Relaxed crystal structures

La3MgAlS7 (P63), relaxed in r2SCAN:
{"group": "P6_3", "cell": {"a": 10.251, "c": 6.115}, "sites": [["La", "6c", 0.1393, 0.376, 0], ["Mg", "2a", 0, 0, 0.2906], ["Al", "2b", "1/3", "2/3", 0.4202], ["S", "2b", "1/3", "2/3", 0.7834], ["S", "6c", 0.0884, 0.234, 0.5472], ["S", "6c", 0.1031, 0.5834, 0.2743]]}

Ac3MgAlS7 (P63), relaxed in r2SCAN:
{"group": "P6_3", "cell": {"a": 10.641, "c": 6.103}, "sites": [["Ac", "6c", 0.131, 0.3741, 0], ["Mg", "2a", 0, 0, 0.2698], ["Al", "2b", "1/3", "2/3", 0.4213], ["S", "2b", "1/3", "2/3", 0.7845], ["S", "6c", 0.0795, 0.2276, 0.5237], ["S", "6c", 0.1106, 0.5911, 0.2809]]}

La3MgAlSe7 (P63), relaxed in r2SCAN:
{"group": "P6_3", "cell": {"a": 10.612, "c": 6.472}, "sites": [["La", "6c", 0.1481, 0.3768, 0], ["Mg", "2a", 0, 0, 0.3016], ["Al", "2b", "1/3", "2/3", 0.4168], ["Se", "2b", "1/3", "2/3", 0.782], ["Se", "6c", 0.0963, 0.2388, 0.5603], ["Se", "6c", 0.0961, 0.5751, 0.2728]]}

BaAl4S7 (P63mc), relaxed in r2SCAN:
{"group": "P6_3mc", "cell": {"a": 7.295, "c": 11.859}, "sites": [["Ba", "2a", 0, 0, 0], ["Al", "2b", "1/3", "2/3", 0.0464], ["Al", "6c", 0.4882, 0.5118, 0.8159], ["S", "2b", "1/3", "2/3", 0.2492], ["S", "6c", 0.1563, 0.8437, 0.7565], ["S", "6c", 0.4962, 0.5038, 0.5031]]}

Ac3BeAlS7 (P63), relaxed in r2SCAN:
{"group": "P6_3", "cell": {"a": 10.566, "c": 6.011}, "sites": [["Ac", "6c", 0.1345, 0.3902, 0], ["Al", "2a", 0, 0, 0.282], ["Be", "2b", "1/3", "2/3", 0.4173], ["S", "2b", "1/3", "2/3", 0.7655], ["S", "6c", 0.0711, 0.2079, 0.5372], ["S", "6c", 0.1193, 0.5992, 0.2928]]}

LiAc3AlS7 (P63), relaxed in r2SCAN:
{"group": "P6_3", "cell": {"a": 10.65, "c": 5.966}, "sites": [["Ac", "6c", 0.1291, 0.3674, 0], ["Li", "2a", 0, 0, 0.2538], ["Al", "2b", "1/3", "2/3", 0.4232], ["S", "2b", "1/3", "2/3", 0.7933], ["S", "6c", 0.0823, 0.2371, 0.5082], ["S", "6c", 0.11, 0.5899, 0.2821]]}

SrAl4S7 (P63), relaxed in r2SCAN:
{"group": "P6_3", "cell": {"a": 7.252, "c": 11.959}, "sites": [["Sr", "2a", 0, 0, 0], ["Al", "2b", "1/3", "2/3", 0.0797], ["Al", "6c", 0.5255, 0.0234, 0.3504], ["S", "2b", "1/3", "2/3", 0.2818], ["S", "6c", 0.4544, 0.006, 0.0351], ["S", "6c", 0.8282, 0.6876, 0.2899]]}

Ac4MgAlSi6 (P63/mmc), relaxed in r2SCAN:
{"group": "P6_3/mmc", "cell": {"a": 8.538, "c": 9.426}, "sites": [["Ac", "2a", 0, 0, 0], ["Ac", "6g", 0.5, 0, 0], ["Mg", "2c", "1/3", "2/3", 0.25], ["Al", "2d", "1/3", "2/3", 0.75], ["Si", "6h", 0.1603, 0.3206, 0.25], ["Si", "6h", 0.836, 0.672, 0.25]]}

Ac3Al2S7 (P63), relaxed in r2SCAN:
{"group": "P6_3", "cell": {"a": 10.763, "c": 6.018}, "sites": [["Ac", "6c", 0.1287, 0.3757, 0], ["Al", "2a", 0, 0, 0.0263], ["Al", "2b", "1/3", "2/3", 0.4209], ["S", "2b", "1/3", "2/3", 0.7885], ["S", "6c", 0.0812, 0.2408, 0.5085], ["S", "6c", 0.1129, 0.5937, 0.281]]}

Ce3MgAlS7 (P63), relaxed in r2SCAN:
{"group": "P6_3", "cell": {"a": 10.133, "c": 6.116}, "sites": [["Ce", "6c", 0.1421, 0.3767, 0], ["Mg", "2a", 0, 0, 0.2965], ["Al", "2b", "1/3", "2/3", 0.42], ["S", "2b", "1/3", "2/3", 0.7839], ["S", "6c", 0.0918, 0.2361, 0.5537], ["S", "6c", 0.1008, 0.5809, 0.2723]]}
